Relaxed surfaces of InTe3 (Im-3m)

Miller indices refer to the conventional cell with roughly a = 6.2 Å. A slab's termination, or an adsorbate's site, needn't be the most stable one. Unless it was free, the lattice is the bulk crystal's, which may come from another functional.

A (100) slab (5 In and 15 Te atoms), relaxed in r2SCAN+rVV10:
20
Lattice="6.2746 0 0 0 6.2746 0 0 0 26.8892" pbc="T T F"
Te 3.137 0 6.782
Te 0 3.137 6.782
In 0 0 7.231
Te 3.137 3.137 7.19
In 3.137 3.137 10.235
Te 0 0 10.286
Te 3.137 0 10.43
Te 0 3.137 10.43
In 0 0 13.445
Te 3.137 0 13.445
Te 0 3.137 13.445
Te 3.137 3.137 13.445
Te 3.137 0 16.459
Te 0 3.137 16.459
Te 0 0 16.603
In 3.137 3.137 16.654
In 0 0 19.659
Te 3.137 3.137 19.7
Te 3.137 0 20.107
Te 0 3.137 20.107

A (310) slab (14 In and 42 Te atoms), relaxed in r2SCAN+rVV10:
56
Lattice="6.2746 0 0 0 19.8421 0 0 0 28.2295" pbc="T T F"
Te 3.137 2.947 7.411
Te 0 2.72 7.491
Te 3.137 5.833 7.865
In 3.137 15.897 8.193
In 0 5.709 8.323
Te 0 15.613 8.309
Te 3.137 8.639 9.181
Te 0 18.809 9.22
Te 3.137 18.9 9.152
Te 0 8.796 9.25
Te 3.137 12.07 9.774
In 0 11.834 10.124
Te 0 1.731 10.153
In 3.137 1.932 10.219
Te 3.137 14.622 11.025
Te 0 14.896 11.018
Te 0 4.91 11.186
Te 3.137 4.903 11.252
In 3.137 7.885 12.042
Te 0 8.097 12.115
In 0 17.859 12.104
Te 3.137 17.68 12.235
Te 0 10.931 13.059
Te 0 0.916 13.229
Te 3.137 1.086 13.205
Te 3.137 10.831 13.233
In 0 3.968 14.115
Te 3.137 3.968 14.115
Te 0 13.889 14.115
In 3.137 13.889 14.115
Te 3.137 6.85 15.025
Te 0 7.021 15.001
Te 3.137 16.948 14.997
Te 0 16.848 15.17
Te 3.137 10.099 15.995
In 0 9.92 16.126
Te 0 19.682 16.115
In 3.137 0.052 16.188
Te 0 3.027 17.043
Te 3.137 3.034 16.978
Te 0 12.883 17.211
Te 3.137 13.157 17.204
In 3.137 6.005 18.01
Te 0 6.206 18.076
In 0 15.945 18.105
Te 3.137 15.709 18.456
Te 0 8.97 19.01
Te 0 18.983 18.979
Te 3.137 19.14 19.048
Te 3.137 8.879 19.077
In 0 2.228 19.906
Te 0 12.166 19.921
In 3.137 11.882 20.036
Te 3.137 2.104 20.364
Te 0 5.217 20.739
Te 3.137 4.99 20.818

A (411) slab (7 In and 21 Te atoms), relaxed in r2SCAN+rVV10 with the first 10 atoms held:
28
Lattice="8.8736 0 0 -4.4368 9.4119 0 0 0 24.6926" pbc="T T F"
Te 0 2.092 10.867
In 4.437 2.092 10.867
Te 2.218 4.183 11.607
Te 6.655 4.183 11.607
In 0 6.275 12.346
Te 4.437 6.275 12.346
Te -2.218 8.366 13.086
Te 2.218 8.366 13.086
In 0 1.046 13.825
Te 4.437 1.046 13.825
Te 1.628 0.76 7.33
Te 6.651 4.385 7.824
Te 4.464 2.631 7.986
In 0.178 2.96 8.089
Te 2.055 5.118 8.704
In 4.78 7.243 9.067
Te 0.067 7.081 9.562
Te -2.152 9.383 10.311
Te 2.288 9.411 10.312
Te 2.288 3.139 14.381
Te 6.721 3.166 14.381
Te 0.067 5.468 15.131
In 4.78 5.306 15.626
Te 2.055 7.432 15.989
In 4.615 0.177 16.603
Te 0.028 0.507 16.707
Te -2.223 8.164 16.869
Te 6.065 2.377 17.362

A (211) slab (6 In and 18 Te atoms), relaxed in r2SCAN+rVV10 with the first 8 atoms held:
24
Lattice="5.434 0 0 0 8.8736 0 0 0 28.4288" pbc="T T F"
Te 3.623 2.218 12.293
Te 3.623 6.655 12.293
In 1.811 0 13.574
Te 1.811 4.437 13.574
Te 0 2.218 14.855
Te 0 6.655 14.855
Te 3.623 0 16.136
In 3.623 4.437 16.136
Te 0.101 2.275 7.435
Te 0.101 6.599 7.435
In 3.318 0 7.673
Te 3.805 4.437 8.435
Te 1.846 2.26 9.696
Te 1.846 6.613 9.696
In 0.135 4.437 10.993
Te 5.263 0 11.174
Te 1.719 2.188 17.23
Te 1.719 6.686 17.23
Te 5.124 4.437 18.706
In 5.381 0 18.759
Te 3.53 2.16 19.974
Te 3.53 6.714 19.974
Te 1.732 0 21.014
In 1.598 4.437 21.19

A (210) slab (8 In and 24 Te atoms), relaxed in r2SCAN+rVV10 with the first 16 atoms held:
32
Lattice="6.2746 0 0 0 14.0305 0 0 0 24.1613" pbc="T T F"
In 0 5.612 9.976
Te 3.137 5.612 9.976
Te 0 12.627 9.976
Te 3.137 12.627 9.976
Te 0 1.403 11.379
In 3.137 1.403 11.379
Te 0 8.418 11.379
Te 3.137 8.418 11.379
Te 0 4.209 12.782
Te 3.137 4.209 12.782
In 0 11.224 12.782
Te 3.137 11.224 12.782
Te 0 0 14.185
Te 3.137 0 14.185
Te 0 7.015 14.185
In 3.137 7.015 14.185
Te 3.137 6.913 7.32
Te 0 7.221 7.318
Te 3.137 0.118 7.41
In 0 0.34 7.43
Te 0 9.934 8.045
Te 0 3.315 8.153
Te 3.137 2.873 8.563
In 3.137 9.673 8.565
In 0 2.955 15.597
Te 0 9.754 15.598
Te 3.137 9.312 16.009
Te 3.137 2.693 16.116
In 3.137 12.287 16.731
Te 3.137 5.406 16.844
Te 0 5.715 16.841
Te 0 12.509 16.751
